Relaxed structures from a DFT study of Ge on Ga's site next to a vacancy of Ga in Ga2O3 (C2/m)

They can include metastable forms and reference structures, such as a clean host or a free molecule. Learned potentials proposed many of the starting structures, and made any amorphous part.

A periodic cell (Ga66GeO102, charge -2), relaxed in r2SCAN:
169
Lattice="-3.3555 -4.5596 -11.2827 -1.3864 -12.1589 5.6413 -10.8701 6.0794 -5.6413" pbc="T T T"
Ga -13.55 1.515 -15.264
O -13.079 -4.551 -13.505
O -13.076 -1.513 -13.499
O -13.081 1.511 -13.487
Ga -10.172 -2.997 -12.948
Ga -10.173 0.094 -12.937
O -9.212 -1.458 -12.65
O -9.207 -4.518 -12.622
Ga -13.429 -6.084 -12.368
Ga -13.422 -3.032 -12.348
Ga -13.408 0.001 -12.32
O -11.566 -6.074 -11.707
O -11.532 -3.034 -11.661
O -5.36 -4.494 -11.625
O -11.511 0.003 -11.638
O -7.363 -6.075 -11.037
O -13.6 -7.583 -10.947
O -13.6 -4.566 -10.945
O -7.464 -3.046 -10.899
O -13.573 -1.52 -10.928
Ga -11.73 -7.604 -10.296
Ga -11.725 -4.548 -10.3
Ga -11.689 -10.603 -10.212
Ga -5.667 -6.074 -10.215
Ga -5.569 -3.046 -10.236
Ga -11.672 -1.546 -10.217
Ga -11.668 1.519 -10.246
O -9.771 -10.528 -9.89
O -3.692 -6.071 -9.909
O -9.762 -1.638 -9.89
O -9.756 1.458 -9.914
O -9.878 -7.48 -9.771
O -9.875 -4.685 -9.775
Ga -8.783 -8.94 -9.589
Ga -8.781 -3.228 -9.588
Ga -8.795 -0.094 -9.627
O -12.034 -12.123 -9.069
O -12.112 -9.093 -9.088
O -5.891 -7.617 -9.067
O -11.909 -6.076 -9.103
O -5.904 -4.546 -9.054
O -12.108 -3.058 -9.09
O -5.888 -1.511 -9.077
O -12.013 -0.023 -9.077
O -11.99 3.03 -9.099
Ge -10.178 -6.079 -8.462
O -8.321 -0.036 -7.854
O -8.342 -12.136 -7.847
O -8.247 -9.101 -7.833
O -8.446 -6.083 -7.82
O -8.243 -3.066 -7.835
Ga -5.46 -10.646 -7.316
Ga -11.574 -8.931 -7.335
Ga -5.439 -7.605 -7.303
Ga -5.433 -4.56 -7.295
Ga -11.572 -3.219 -7.334
Ga -5.419 -1.515 -7.3
Ga -11.552 -0.084 -7.298
Ga -11.559 2.994 -7.318
O -10.477 -4.679 -7.152
O -10.48 -7.474 -7.149
O -4.467 -12.169 -7.037
O -10.593 -10.521 -7.033
O -4.459 -9.131 -7.012
O -4.451 -6.086 -6.996
O -4.446 -3.045 -7.013
O -10.585 -1.631 -7.033
O -10.564 1.46 -7.028
O -10.574 4.525 -7.008
Ga -8.688 -13.678 -6.677
Ga -8.684 -10.613 -6.706
Ga -2.53 -3.034 -6.687
Ga -8.667 -1.556 -6.711
Ga -8.661 1.495 -6.696
Ga -8.63 -7.611 -6.624
Ga -8.625 -4.555 -6.627
O -6.79 -13.666 -6.012
O -6.782 -10.639 -5.995
O -12.891 -9.113 -6.024
O -6.755 -7.593 -5.978
O -6.756 -4.576 -5.976
O -6.767 -1.519 -5.997
O -6.777 1.518 -6.007
O -12.992 -6.084 -5.886
O -8.844 -12.162 -5.285
O -8.823 -9.125 -5.262
O -2.696 -4.573 -5.27
O -8.816 -3.043 -5.267
O -2.738 -1.586 -5.298
O -8.827 -0.013 -5.288
O -8.837 3.041 -5.275
O -8.789 -6.085 -5.216
Ga -6.947 -12.16 -4.603
Ga -6.933 -9.127 -4.575
Ga -13.078 -7.555 -4.635
Ga -6.927 -6.075 -4.555
Ga -6.932 -3.023 -4.568
Ga -6.939 0.006 -4.592
Ga -6.952 3.065 -4.586
O -5.039 -15.193 -4.269
O -5.034 -12.152 -4.285
O -5.026 -9.107 -4.27
O -11.148 -7.641 -4.301
O -11.155 -4.565 -4.306
O -5.04 -3.039 -4.266
O -11.154 -1.521 -4.282
O -5.04 0.034 -4.274
O -11.158 1.517 -4.272
O -5.018 -6.069 -4.245
Ga -4.052 -13.679 -3.987
Ga -4.046 -10.633 -3.979
Ga -10.183 -9.162 -3.975
Ga -4.025 -7.592 -3.966
Ga -10.202 -6.102 -4.018
Ga -4.027 -4.541 -3.958
Ga -10.185 -3.052 -3.993
Ga -4.051 -1.5 -4.008
Ga -10.17 0.002 -3.996
Ga -10.204 3.059 -3.993
O -7.279 -10.646 -3.424
O -7.276 -7.608 -3.418
O -7.281 -4.547 -3.416
O -7.268 -1.503 -3.415
O -7.293 1.541 -3.438
O -3.563 -1.508 -2.264
O -3.581 -13.692 -2.228
O -3.594 -10.622 -2.215
O -9.707 -9.14 -2.203
O -3.595 -7.587 -2.189
O -9.732 -6.097 -2.225
O -3.594 -4.537 -2.181
O -9.719 -3.053 -2.225
O -3.623 1.529 -2.183
Ga -6.796 -10.658 -1.647
Ga -6.829 -7.602 -1.645
Ga -6.815 -4.548 -1.647
Ga -6.797 -1.498 -1.623
O -5.793 -12.167 -1.372
O -5.842 -9.117 -1.368
O -5.846 -6.078 -1.359
O -11.96 -4.561 -1.375
O -5.845 -3.035 -1.335
Ga -3.818 -12.164 -1.066
Ga -10.068 -4.576 -1.072
Ga -3.926 -9.121 -1.029
Ga -10.061 -7.606 -1.049
Ga -3.932 -6.056 -1.028
Ga -3.915 -2.974 -1.005
Ga -3.921 -0.044 -1.006
O -2.025 -9.135 -0.38
O -8.173 -7.587 -0.352
O -2.031 -6.101 -0.365
O -8.184 -4.557 -0.374
O -1.992 -3.11 -0.368
O -4.137 -10.568 0.369
O -4.099 -7.577 0.366
O -10.232 -6.081 0.356
O -4.104 -4.544 0.381
Ga -2.215 -10.705 1.006
Ga -2.198 -7.623 1.029
Ga -2.203 -4.558 1.03
O -6.436 -9.059 1.388
Ga -5.441 -10.593 1.678
Ga -5.448 -7.516 1.658
O -2.536 -9.142 2.182
O -2.534 -6.092 2.19
O -2.567 -12.171 2.265
Ga -2.079 -12.179 4.009
Ga -2.103 -9.138 3.959
